Relaxed surfaces of Hg4TePo3 (P-43m)

Miller indices refer to the conventional cell with roughly a = 6.6 Å. A slab's termination, or an adsorbate's site, needn't be the most stable one. Unless it was free, the lattice is the bulk crystal's, which may come from another functional.

A (100) slab (8 Hg, 6 Po and 2 Te atoms), relaxed in r2SCAN+rVV10 with the first 6 atoms held:
16
Lattice="6.6746 0 0 0 6.6746 0 0 0 27.6491" pbc="T T F"
Po 3.337 0 12.128
Po 0 3.337 12.128
Hg 5.034 1.641 13.825
Hg 1.641 5.034 13.825
Te 0 0 15.465
Po 3.337 3.337 15.465
Po 3.578 3.096 8.638
Hg 1.656 5.018 8.592
Te 6.461 0.214 8.761
Hg 1.669 1.673 10.405
Hg 5.002 5.005 10.405
Hg 1.648 1.63 17.131
Hg 5.044 5.027 17.131
Po 0.272 3.589 18.88
Po 3.086 6.403 18.88
Hg 4.995 1.679 19.006

A (100) slab (8 Hg, 6 Po and 2 Te atoms), relaxed in r2SCAN+rVV10 with the first 8 atoms held:
16
Lattice="6.6746 0 0 0 6.6746 0 0 0 25.9524" pbc="T T F"
Hg 1.641 1.641 10.431
Hg 5.034 5.034 10.431
Po 3.337 0 12.128
Po 0 3.337 12.128
Hg 5.034 1.641 13.825
Hg 1.641 5.034 13.825
Te 0 0 15.465
Po 3.337 3.337 15.465
Hg 5.041 1.633 7.092
Hg 1.633 5.041 7.092
Po 3.337 3.337 8.713
Te 0 0 8.766
Hg 1.626 1.626 17.216
Hg 5.049 5.049 17.216
Po 3.337 0 18.788
Po 0 3.337 18.788

A (110) slab (12 Hg, 9 Po and 3 Te atoms), relaxed in r2SCAN+rVV10 with the first 8 atoms held:
24
Lattice="6.6746 0 0 0 9.4393 0 0 0 26.1388" pbc="T T F"
Hg 1.641 0 11.949
Po 3.337 2.36 11.909
Hg 1.641 4.72 11.87
Po 3.337 7.079 11.909
Te 0 0 14.269
Hg 5.034 2.32 14.269
Po 0 4.72 14.269
Hg 5.034 7.119 14.269
Po 3.37 2.391 6.93
Po 3.37 7.048 6.93
Hg 2.065 0 7.848
Hg 1.987 4.72 7.873
Hg 4.846 2.406 9.39
Hg 4.846 7.034 9.39
Te 6.539 4.72 9.65
Po 6.532 0 9.65
Po 3.203 2.35 16.534
Po 3.203 7.089 16.534
Hg 1.441 0 16.743
Hg 1.488 4.72 16.807
Hg 5.391 2.371 18.357
Hg 5.391 7.068 18.357
Te 0.004 4.72 19.168
Po 0.058 0 19.255

A (210) slab (32 Hg, 24 Po and 8 Te atoms), relaxed in r2SCAN+rVV10 with the first 20 atoms held:
64
Lattice="13.3491 0 0 0 14.9248 0 0 0 26.2398" pbc="T T F"
Po 3.337 5.97 11.627
Po 10.012 5.97 11.627
Po 0 13.432 11.627
Po 6.675 13.432 11.627
Hg 1.641 8.221 12.336
Hg 8.315 8.221 12.336
Hg 5.034 0.784 12.386
Hg 11.709 0.784 12.386
Te 0 2.985 13.12
Te 6.675 2.985 13.12
Po 3.337 10.447 13.12
Po 10.012 10.447 13.12
Hg 5.034 5.186 13.854
Hg 11.709 5.186 13.854
Hg 1.641 12.673 13.904
Hg 8.315 12.673 13.904
Po 3.337 0 14.612
Po 10.012 0 14.612
Po 0 7.462 14.612
Po 6.675 7.462 14.612
Po 2.878 6.954 7.053
Te 12.712 14.335 7.188
Hg 12.683 1.907 8.286
Po 0.448 4.508 8.382
Po 6.881 4.526 8.425
Hg 2.287 9.319 8.37
Po 3.539 11.858 8.366
Po 10.296 12.15 8.38
Hg 1.23 13.39 8.933
Hg 4.777 6.462 9.063
Hg 8.346 10.31 9.14
Hg 4.926 2.762 9.164
Hg 12.277 6.356 9.903
Hg 8.954 14.12 10.007
Po 10.174 1.744 10.077
Te 13.342 8.98 10.126
Po 3.024 1.115 10.242
Te 6.412 8.731 10.239
Hg 4.941 11.164 10.784
Hg 11.64 11.209 10.839
Hg 1.712 3.679 10.93
Hg 8.196 3.722 10.889
Hg 8.386 2.291 15.309
Hg 1.522 2.248 15.35
Hg 4.966 9.685 15.401
Hg 11.615 9.731 15.456
Po 9.699 4.855 15.998
Te 13.087 12.163 16.001
Te 6.668 11.915 16.114
Po 3.499 4.226 16.162
Hg 2.28 6.775 16.233
Hg 5.602 14.539 16.337
Hg 11.601 3.208 17.076
Hg 1.671 10.585 17.1
Hg 11.452 14.433 17.176
Hg 7.905 7.505 17.307
Po 0.206 1.444 17.815
Po 7.123 1.462 17.857
Po 3.622 8.745 17.86
Po 10.213 9.036 17.874
Hg 8.962 11.575 17.87
Hg 6.008 4.063 17.954
Te 6.037 6.559 19.051
Po 9.552 13.941 19.187

A (311) slab (24 Hg, 18 Po and 6 Te atoms), relaxed in r2SCAN+rVV10 with the first 20 atoms held:
48
Lattice="9.4393 0 0 4.7196 15.6532 0 0 0 26.3747" pbc="T T F"
Hg 4.72 12.759 11.141
Hg 9.439 12.831 11.107
Hg 2.32 4.993 11.175
Hg 7.119 4.993 11.175
Po 4.72 5.692 12.659
Te 9.439 5.692 12.659
Po 7.079 13.519 12.659
Po 11.799 13.519 12.659
Hg 4.72 8.562 13.12
Hg 2.4 0.723 13.187
Hg 7.04 0.723 13.187
Hg 9.439 8.49 13.154
Te 4.72 1.423 14.671
Po 9.439 1.423 14.671
Po 7.079 9.25 14.671
Po 11.799 9.25 14.671
Hg 9.439 4.293 15.132
Hg 4.72 4.221 15.166
Hg 7.04 12.108 15.2
Hg 11.839 12.108 15.2
Po 4.399 13.771 8.326
Hg 7.121 13.779 8.295
Te 9.76 13.985 8.431
Po 6.338 6.047 8.531
Po 3.162 6.062 8.557
Hg 9.43 0.575 9.748
Hg 7.041 8.483 9.749
Hg 4.721 0.769 9.762
Hg 11.891 8.512 9.762
Po 9.451 9.855 10.516
Po 2.309 2.05 10.559
Po 7.125 2.082 10.604
Te 4.759 9.95 10.636
Po 7.077 5.375 16.451
Te 4.72 13.155 16.534
Po 9.443 13.197 16.551
Po 2.348 4.624 16.851
Hg 2.363 7.446 16.989
Hg 4.477 0.732 17.404
Hg 0.248 0.645 17.465
Hg 7.097 8.261 17.485
Hg 9.593 10.815 17.856
Hg 4.586 10.876 17.876
Hg 7.124 3.123 18.001
Te 9.594 8.356 18.803
Po 7.068 0.566 18.893
Po 4.572 8.372 18.905
Po 2.392 0.706 19.212
